Relaxed surfaces of PtNi2Si6 (C2/c)

Miller indices refer to the conventional cell with roughly a = 6.8 Å, b = 11.7 Å, c = 6.8 Å, beta = 109.5°. A slab's termination, or an adsorbate's site, needn't be the most stable one. Unless it was free, the lattice is the bulk crystal's, which may come from another functional.

A (010) slab (8 Ni, 4 Pt and 24 Si atoms), relaxed in r2SCAN:
36
Lattice="6.7345 0 0 -2.1672 6.3806 0 0 0 24.0596" pbc="T T F"
Si 0.45 0.813 7.135
Si 5.201 2.378 7.135
Si 2.797 4.096 7.171
Ni -1.625 4.785 7.161
Si 0.687 5.475 7.171
Pt 2.825 1.595 7.283
Si -0.475 3.951 8.924
Si 3.959 5.619 8.924
Si 4 0.751 9.163
Ni -0.542 1.595 9.171
Si 1.651 2.439 9.163
Ni 1.742 4.785 9.228
Si 0.617 0.868 10.991
Ni 2.825 1.595 11.024
Si 5.034 2.322 10.991
Pt -1.625 4.785 10.968
Si 2.776 3.945 11.083
Si 0.708 5.626 11.083
Si 3.859 0.755 12.976
Si 1.792 2.436 12.976
Ni 1.742 4.785 13.036
Pt -0.542 1.595 13.092
Si -0.467 4.058 13.069
Si 3.951 5.512 13.069
Ni 2.825 1.595 14.832
Si 2.917 3.941 14.897
Ni -1.625 4.785 14.889
Si 0.567 5.629 14.897
Si 0.609 0.761 15.136
Si 5.042 2.429 15.136
Pt 1.742 4.785 16.777
Si 3.881 0.906 16.889
Ni -0.542 1.595 16.899
Si 1.77 2.284 16.889
Si -0.633 4.003 16.924
Si 4.117 5.568 16.924

A (001) slab (8 Ni, 4 Pt and 24 Si atoms), relaxed in r2SCAN:
36
Lattice="6.7345 0 0 -3.3673 5.8804 0 0 0 25.4736" pbc="T T F"
Si 2.8 1.071 7.275
Si -0.556 2.856 7.271
Si 2.661 4.91 7.273
Ni 4.999 0.973 8.012
Ni 1.653 2.959 8.027
Pt -1.727 4.89 7.99
Si 0.482 1.065 8.65
Si 3.859 2.849 8.76
Si 0.608 4.903 8.762
Si 4.933 0.974 10.3
Si 1.71 3.03 10.309
Si -1.665 4.809 10.402
Pt 0.544 1.011 11.145
Ni 3.92 2.911 11.14
Ni 0.534 4.909 11.139
Si 2.749 4.809 11.865
Si 2.889 0.978 11.987
Si -0.612 3.03 11.986
Si 3.979 2.85 13.487
Si 0.478 4.902 13.486
Si 0.619 1.071 13.609
Ni 2.833 0.971 14.335
Ni -0.553 2.969 14.334
Pt 2.823 4.87 14.328
Si 5.032 1.071 15.072
Si 1.658 2.851 15.165
Si -1.566 4.906 15.174
Si 2.759 0.977 16.711
Si -0.491 3.031 16.714
Si 2.886 4.816 16.824
Ni 1.714 2.922 17.447
Pt 5.094 0.991 17.483
Ni -1.631 4.907 17.461
Si 0.706 0.97 18.201
Si 3.924 3.025 18.202
Si 0.567 4.809 18.198

A (100) slab (16 Ni, 8 Pt and 48 Si atoms), relaxed in r2SCAN:
72
Lattice="6.7386 0 0 0 11.7608 0 0 0 25.5072" pbc="T T F"
Si 6.104 1.088 7.274
Si 2.873 3.04 7.306
Si 6.214 4.91 7.315
Si 2.844 6.85 7.315
Si 6.242 8.721 7.306
Si 2.735 10.673 7.274
Pt 1.683 1.009 8.034
Ni 5.078 3.003 8.044
Ni 1.708 4.928 8.005
Ni 5.078 6.833 8.005
Ni 1.709 8.758 8.044
Pt 5.053 10.752 8.034
Si 3.952 4.926 8.656
Si 0.582 6.835 8.656
Si 4.003 1.099 8.793
Si 0.544 3.065 8.764
Si 3.914 8.696 8.764
Si 0.633 10.662 8.793
Si 5.147 2.852 10.335
Si 1.669 4.826 10.281
Si 5.038 6.935 10.281
Si 1.778 8.909 10.335
Si 1.733 0.975 10.453
Si 5.102 10.786 10.453
Ni 3.971 0.964 11.138
Ni 0.601 10.797 11.138
Ni 0.615 2.904 11.153
Pt 3.976 4.856 11.186
Pt 0.607 6.904 11.186
Ni 3.984 8.857 11.153
Si 6.216 0.974 11.84
Si 2.847 10.786 11.84
Si 2.81 2.839 11.995
Si 6.29 4.812 12.045
Si 2.921 6.949 12.045
Si 6.179 8.922 11.995
Si 3.938 1.069 13.462
Si 0.68 3.041 13.512
Si 4.049 8.719 13.512
Si 0.569 10.692 13.462
Si 4.012 4.906 13.667
Si 0.643 6.855 13.667
Pt 6.252 1.024 14.321
Pt 2.883 10.737 14.321
Ni 2.875 2.976 14.354
Ni 6.258 4.916 14.37
Ni 2.888 6.845 14.37
Ni 6.244 8.784 14.354
Si 1.757 4.905 15.054
Si 5.127 6.855 15.054
Si 1.821 1.055 15.226
Si 5.081 3.029 15.172
Si 1.712 8.732 15.172
Si 5.19 10.706 15.226
Si 2.945 2.815 16.743
Si 6.226 4.781 16.714
Si 2.856 6.98 16.714
Si 6.315 8.946 16.743
Si 6.277 0.954 16.851
Si 2.908 10.806 16.851
Ni 1.781 0.952 17.502
Ni 5.15 2.877 17.463
Pt 1.807 4.872 17.473
Pt 5.176 6.889 17.473
Ni 1.781 8.883 17.463
Ni 5.151 10.808 17.502
Si 4.015 0.97 18.192
Si 0.617 2.84 18.202
Si 4.124 4.793 18.233
Si 0.755 6.968 18.233
Si 3.986 8.92 18.202
Si 0.645 10.791 18.192

A (22-1) slab (16 Ni, 8 Pt and 48 Si atoms), relaxed in r2SCAN:
72
Lattice="6.7762 0 0 1.1927 12.93 0 0 0 25.3837" pbc="T T F"
Si 2.216 4.508 7.135
Ni 6.749 5.356 7.342
Si 4.383 5.823 7.382
Si 6.89 7.594 7.635
Ni 4.54 8.224 7.771
Si 2.219 8.931 7.821
Si 4.675 10.594 8.044
Pt 2.284 11.388 8.246
Si 6.643 12.069 8.227
Si 1.165 0.944 8.473
Si 3.115 2.47 8.475
Pt 5.442 1.632 8.608
Si 5.541 4.063 8.764
Ni 3.287 4.779 9.238
Si 1.137 5.666 9.19
Si 3.333 7.117 9.357
Si 5.721 8.769 9.62
Ni 1.147 7.96 9.73
Si 1.118 10.248 9.993
Ni 5.714 11.04 10.167
Si 3.534 11.889 10.211
Si 4.484 0.418 10.422
Ni 2.319 1.252 10.584
Si 6.851 1.954 10.594
Si 2.374 3.57 10.93
Pt 6.802 4.377 11.015
Si 4.442 5.131 11.144
Si 6.902 6.826 11.425
Pt 4.528 7.6 11.464
Si 2.225 8.435 11.663
Si 4.514 10.04 11.808
Ni 2.309 10.802 11.922
Si 6.896 11.597 12.046
Si 1.106 0.192 12.259
Ni 5.68 0.97 12.369
Si 3.486 1.794 12.498
Si 5.643 3.259 12.886
Ni 3.449 4.083 13.015
Si 1.247 4.86 13.125
Si 3.425 6.386 13.338
Ni 1.237 7.181 13.461
Si 5.808 7.943 13.575
Si 1.321 9.548 13.72
Pt 5.793 10.383 13.92
Si 3.42 11.157 13.958
Si 5.88 12.852 14.24
Pt 2.327 0.676 14.369
Si 6.755 1.483 14.454
Si 2.278 3.098 14.79
Ni 6.81 3.801 14.8
Si 4.645 4.634 14.961
Si 6.788 6.094 15.173
Ni 4.608 6.943 15.217
Si 2.427 7.735 15.39
Ni 2.398 10.023 15.654
Si 4.601 9.213 15.764
Si 6.988 10.866 16.027
Ni 5.842 0.274 16.145
Si 2.408 12.317 16.194
Si 3.588 0.99 16.619
Pt 3.687 3.42 16.776
Si 6.014 2.582 16.909
Si 1.188 4.109 16.911
Pt 1.261 6.595 17.137
Si 3.679 5.914 17.157
Si 5.647 7.389 17.339
Si 1.326 9.052 17.563
Ni 5.782 9.759 17.612
Si 3.432 10.388 17.748
Si 5.939 12.16 18.002
Ni 3.572 12.627 18.042
Si 0.137 0.545 18.248

A (13-1) slab (16 Ni, 8 Pt and 48 Si atoms), relaxed in r2SCAN:
72
Lattice="7.8468 0 0 1.9669 10.1021 0 0 0 25.532" pbc="T T F"
Si 6.789 2.836 7.305
Si 3.025 2.876 7.34
Si 8.832 6.071 7.279
Si 4.903 6.194 7.314
Si 3.057 9.504 7.305
Si 6.8 9.598 7.285
Ni 4.889 1.703 8.02
Ni 6.856 5.043 7.989
Pt 8.846 8.409 8.018
Pt 1 1.72 8.092
Ni 2.962 5.078 8.053
Ni 4.927 8.426 8.05
Si 4.913 3.955 8.658
Si 6.791 7.245 8.676
Si 3.042 0.533 8.787
Si 6.764 0.638 8.807
Si 0.986 4.059 8.794
Si 3.052 7.261 8.782
Si 4.888 1.615 10.319
Si 6.944 5.047 10.275
Si 2.873 5.12 10.34
Si 4.836 8.471 10.337
Si 8.927 8.508 10.431
Si 0.979 1.73 10.494
Ni 2.937 0.568 11.142
Ni 6.865 0.627 11.179
Pt 4.915 3.942 11.157
Ni 0.982 3.983 11.17
Ni 2.949 7.316 11.152
Pt 6.89 7.365 11.217
Si 2.95 9.569 11.847
Si 2.859 2.792 11.893
Si 6.956 2.821 12.014
Si 8.922 6.175 12.008
Si 6.878 9.698 12.029
Si 4.833 6.267 12.058
Si 3.014 0.579 13.474
Si 6.771 0.671 13.524
Si 0.89 4.025 13.518
Si 2.936 7.25 13.503
Si 4.988 4.054 13.639
Si 6.864 7.379 13.685
Pt 2.924 9.583 14.316
Pt 2.932 2.904 14.375
Ni 6.865 2.863 14.362
Ni 8.829 6.219 14.353
Ni 4.91 6.278 14.39
Ni 6.865 9.632 14.38
Si 6.868 5.116 15.038
Si 8.734 8.44 15.101
Si 4.974 1.726 15.193
Si 2.959 5.231 15.213
Si 4.977 8.477 15.195
Si 0.903 1.799 15.257
Si 6.86 2.787 16.738
Si 8.93 6.208 16.725
Si 4.805 6.313 16.745
Si 6.762 9.687 16.75
Si 2.934 2.891 16.874
Si 3.023 9.703 16.856
Pt 6.847 5.126 17.44
Ni 0.991 1.803 17.543
Ni 4.885 1.768 17.479
Ni 2.958 5.143 17.512
Ni 4.887 8.522 17.482
Pt 8.815 8.539 17.514
Si 2.943 0.652 18.218
Si 1.058 4.01 18.227
Si 4.822 3.97 18.192
Si 3.014 7.35 18.247
Si 6.756 7.444 18.227
Si 6.862 0.775 18.253

A (101) slab (24 Ni, 12 Pt and 72 Si atoms), relaxed in r2SCAN:
108
Lattice="10.9523 0 0 0 11.7608 0 0 0 24.2031" pbc="T T F"
Si 8.178 0.99 7.135
Si 5.557 1.081 7.067
Si 0.081 4.799 7.067
Si 2.701 4.891 7.135
Si 0.077 0.987 7.238
Si 2.634 1.074 7.186
Si 8.11 4.806 7.186
Si 5.553 4.893 7.238
Si 2.619 8.77 7.24
Si 5.601 8.769 7.25
Si 0.125 8.872 7.25
Si 8.095 8.871 7.24
Ni 9.588 2.9 7.273
Ni 4.112 2.981 7.273
Ni 4.128 6.862 7.251
Pt 9.574 6.852 7.283
Pt 4.098 10.789 7.283
Ni 9.604 10.779 7.251
Si 2.735 6.928 9.008
Si 5.536 6.852 9.023
Si 8.211 10.714 9.008
Si 0.06 10.789 9.023
Si 2.788 2.842 9.1
Si 10.906 2.84 9.098
Si 5.43 3.041 9.098
Si 8.264 3.038 9.1
Ni 1.38 0.961 9.242
Ni 6.856 4.92 9.242
Si 8.156 6.858 9.2
Si 0.025 6.955 9.192
Si 5.501 10.686 9.192
Si 2.68 10.783 9.2
Pt 6.834 1.015 9.315
Pt 1.358 4.866 9.315
Ni 1.379 8.848 9.299
Ni 6.855 8.793 9.299
Si 2.785 0.979 11.047
Si 10.94 1.077 11.041
Si 5.464 4.803 11.041
Si 8.261 4.902 11.047
Ni 4.105 2.902 11.08
Ni 9.581 2.978 11.08
Ni 9.578 6.843 11.057
Pt 4.122 6.898 11.089
Pt 9.598 10.743 11.089
Ni 4.102 10.798 11.057
Si 0.051 8.719 11.16
Si 8.172 8.731 11.155
Si 2.696 8.911 11.155
Si 5.528 8.922 11.16
Si 5.411 0.975 11.255
Si 8.244 1.064 11.259
Si 2.768 4.817 11.259
Si 10.887 4.906 11.255
Si 0.065 6.855 12.948
Si 8.185 6.944 12.944
Si 2.709 10.697 12.944
Si 5.541 10.786 12.948
Si 5.425 2.838 13.043
Si 8.256 2.85 13.048
Si 2.78 3.03 13.048
Si 10.901 3.042 13.043
Pt 1.354 1.018 13.114
Ni 6.85 0.963 13.146
Ni 1.374 4.917 13.146
Pt 6.83 4.862 13.114
Ni 1.371 8.783 13.123
Ni 6.847 8.858 13.123
Si 2.691 6.859 13.156
Si 5.488 6.958 13.162
Si 0.012 10.684 13.162
Si 8.167 10.782 13.156
Ni 9.574 2.913 14.904
Ni 4.098 2.968 14.904
Pt 9.595 6.895 14.888
Pt 4.119 10.746 14.888
Si 8.273 0.977 15.003
Si 5.451 1.075 15.011
Si 10.927 4.805 15.011
Si 2.796 4.903 15.003
Ni 4.096 6.841 14.961
Ni 9.572 10.8 14.961
Si 2.688 8.723 15.103
Si 5.522 8.72 15.105
Si 0.046 8.921 15.105
Si 8.165 8.919 15.103
Si 2.741 1.047 15.195
Si 10.892 0.972 15.18
Si 8.218 4.833 15.195
Si 5.416 4.909 15.18
Pt 6.854 0.972 16.92
Pt 1.378 4.908 16.92
Ni 6.84 8.78 16.93
Ni 1.364 8.861 16.93
Ni 1.348 0.982 16.953
Si 2.857 2.889 16.963
Si 10.827 2.889 16.953
Si 5.351 2.992 16.953
Si 8.333 2.991 16.963
Ni 6.824 4.899 16.953
Si 5.399 6.868 16.965
Si 2.842 6.954 17.017
Si 8.318 10.687 17.017
Si 10.875 10.774 16.965
Si 8.251 6.87 17.068
Si 10.872 6.961 17.136
Si 5.395 10.68 17.136
Si 2.775 10.771 17.068

A (13-3) slab (24 Ni, 12 Pt and 72 Si atoms), relaxed in r2SCAN:
108
Lattice="11.6887 0 0 3.8991 11.0926 0 0 0 24.1611" pbc="T T F"
Si 10.645 0.11 7.057
Si 10.733 2.785 7.093
Si 10.737 5.467 7.064
Si 10.732 8.348 7.116
Si 6.908 2.604 7.242
Si 2.872 5.723 7.236
Si 6.912 5.684 7.247
Si 6.902 8.195 7.244
Si 14.541 8.229 7.21
Si 2.973 0.143 7.255
Si 6.853 0.062 7.276
Si 2.877 2.626 7.254
Ni 8.743 4.139 7.277
Ni 12.733 4.145 7.283
Pt 4.882 4.158 7.275
Pt 4.882 9.7 7.283
Ni 12.665 9.73 7.272
Ni 8.768 9.767 7.283
Si 4.889 0.069 9.042
Si 8.74 8.307 8.996
Si 4.908 2.635 9.109
Si 1.078 2.829 9.108
Si 8.7 2.836 9.113
Si 8.702 5.489 9.088
Si 12.805 5.5 9.095
Si 4.887 5.687 9.105
Si 12.751 8.383 9.09
Si 12.618 11.04 9.102
Si 1.084 0.02 9.195
Pt 10.764 6.875 9.246
Si 4.925 8.274 9.2
Ni 2.94 1.399 9.302
Ni 6.86 1.363 9.294
Pt 10.726 1.407 9.276
Ni 6.838 6.934 9.289
Ni 2.965 6.998 9.269
Si 2.88 5.561 11.039
Pt 8.788 9.718 11.05
Si 6.936 0.044 11.149
Si 2.884 0.062 11.147
Si 2.881 2.733 11.145
Si 6.947 2.721 11.135
Si 10.746 2.923 11.141
Pt 4.921 4.143 11.057
Ni 8.788 4.199 11.067
Ni 12.714 4.163 11.064
Si 6.93 5.608 11.145
Si 6.786 8.261 11.142
Si 2.959 8.396 11.061
Ni 4.931 9.691 11.067
Ni 12.696 9.707 11.067
Si 14.655 10.959 11.138
Si 10.767 5.479 11.214
Si 10.837 8.311 11.203
Si 8.816 5.621 12.948
Si 4.928 0.14 13.023
Si 1.109 2.838 13.019
Si 8.746 2.789 12.958
Si 12.653 5.491 13.016
Si 8.838 8.176 13.02
Si 5.014 8.366 13.016
Si 12.636 8.379 13.026
Si 5.01 11.038 13.014
Si 12.647 11.056 13.012
Ni 2.964 1.408 13.094
Ni 6.887 1.392 13.095
Pt 10.795 1.382 13.111
Si 4.936 2.703 13.101
Si 5.015 5.539 13.122
Ni 6.869 6.936 13.097
Ni 10.795 6.901 13.094
Pt 2.974 6.957 13.104
Ni 4.929 4.101 14.892
Pt 8.819 4.225 14.915
Ni 12.745 4.166 14.872
Ni 4.955 9.701 14.859
Pt 8.857 9.692 14.885
Ni 12.724 9.736 14.867
Si 2.97 2.825 14.961
Si 10.883 8.264 15.048
Si 6.811 11.079 14.966
Si 6.965 0.06 15.059
Si 6.833 2.716 15.071
Si 3.007 5.413 15.056
Si 6.779 5.6 15.067
Si 10.881 5.611 15.073
Si 6.817 8.271 15.053
Si 2.987 8.464 15.052
Si 14.694 11.031 15.119
Si 10.844 2.792 15.165
Ni 10.816 1.332 16.878
Pt 3.013 1.4 16.878
Ni 6.919 1.37 16.889
Si 12.681 2.905 16.917
Si 5.023 5.376 16.925
Si 12.671 5.416 16.914
Pt 3.013 6.941 16.886
Ni 6.85 6.955 16.878
Ni 10.84 6.961 16.884
Si 5.018 8.474 16.907
Si 12.675 8.496 16.919
Si 4.921 10.957 16.906
Si 12.73 11.038 16.885
Si 8.852 2.751 17.045
Si 5.042 2.871 16.951
Si 8.846 5.632 17.097
Si 8.851 8.315 17.068
Si 8.938 10.989 17.104

A (33-1) slab (24 Ni, 12 Pt and 72 Si atoms), relaxed in r2SCAN:
108
Lattice="6.7762 0 0 0.1158 19.1428 0 0 0 24.1426" pbc="T T F"
Si 4.497 0.815 7.079
Si 6.756 2.385 7.112
Si 0.142 16.912 7.088
Si 2.326 18.363 7.094
Ni 2.247 1.63 7.235
Si 2.332 4.029 7.231
Si 4.482 5.527 7.242
Si 0.113 7.213 7.248
Si 2.257 8.647 7.225
Si 4.725 10.369 7.224
Si 6.712 11.857 7.199
Si 2.478 13.673 7.207
Si 4.449 15.132 7.206
Ni 4.575 17.532 7.218
Ni 0.035 4.817 7.273
Ni 4.585 7.954 7.289
Pt 2.347 11.167 7.304
Pt 6.832 14.387 7.256
Si 5.626 4.049 9.011
Si 1.201 5.622 9.019
Si 3.376 7.126 9.014
Si 5.756 8.794 9.022
Si 5.677 18.254 9.035
Si 1.223 0.864 9.065
Si 3.296 2.422 9.065
Si 3.606 16.684 9.086
Ni 3.385 4.769 9.249
Ni 1.172 7.989 9.248
Si 1.139 10.316 9.182
Si 3.543 11.978 9.197
Si 5.696 13.502 9.168
Si 1.31 15.068 9.18
Pt 5.615 1.572 9.276
Ni 5.738 11.166 9.26
Ni 3.521 14.309 9.277
Pt 1.297 17.521 9.308
Pt 4.537 7.973 11.036
Si 4.532 10.429 11.044
Ni 2.304 11.15 11.033
Si 0.127 11.98 11.047
Si 2.285 13.494 11.034
Ni 0.088 14.319 11.032
Si 4.68 15.166 11.045
Ni 2.314 1.571 11.069
Si 2.401 3.921 11.14
Pt 0.085 4.775 11.081
Si 4.475 5.498 11.124
Si 0.148 7.236 11.139
Si 2.223 8.795 11.115
Ni 4.662 17.504 11.051
Si 4.487 0.718 11.22
Si 0.092 2.309 11.211
Si 6.837 16.672 11.2
Si 2.47 18.364 11.223
Si 1.075 0.717 12.92
Si 3.485 2.41 12.942
Si 3.453 16.772 12.932
Si 5.835 18.363 12.923
Si 1.322 10.286 13.027
Si 3.397 11.845 13.004
Si 5.847 13.583 13.019
Si 1.144 15.16 13.003
Ni 5.659 1.578 13.092
Si 5.642 3.915 13.098
Ni 3.458 4.762 13.111
Si 1.26 5.587 13.109
Si 3.418 7.101 13.096
Ni 1.242 7.931 13.11
Si 5.79 8.652 13.099
Pt 5.784 11.108 13.107
Pt 3.46 14.306 13.061
Ni 1.231 17.51 13.074
Pt 2.249 1.56 14.834
Ni 6.8 4.773 14.866
Si 6.779 7.103 14.946
Ni 4.583 7.915 14.883
Ni 2.374 11.092 14.895
Ni 0.16 14.312 14.893
Pt 4.706 17.509 14.866
Si 2.235 4.014 14.963
Si 4.625 5.579 14.974
Si 2.406 8.765 14.96
Si 4.645 0.827 15.107
Si 6.716 2.397 15.056
Si 4.566 10.288 15.121
Si 0.169 11.955 15.128
Si 2.345 13.459 15.124
Si 4.696 15.032 15.132
Si 0.25 16.659 15.077
Si 2.323 18.217 15.077
Pt 1.199 7.915 16.838
Ni 5.747 1.549 16.924
Si 5.873 3.95 16.937
Pt 3.49 4.694 16.886
Si 1.067 5.408 16.936
Si 3.609 7.224 16.943
Si 5.597 8.712 16.919
Si 1.289 10.434 16.918
Ni 5.737 11.128 16.853
Si 3.432 11.868 16.895
Si 5.839 13.555 16.901
Ni 3.51 14.264 16.869
Si 1.214 15.052 16.911
Ni 1.299 17.451 16.908
Si 1.22 0.718 17.049
Si 3.566 16.696 17.031
Si 3.404 2.169 17.055
Si 5.825 18.266 17.063
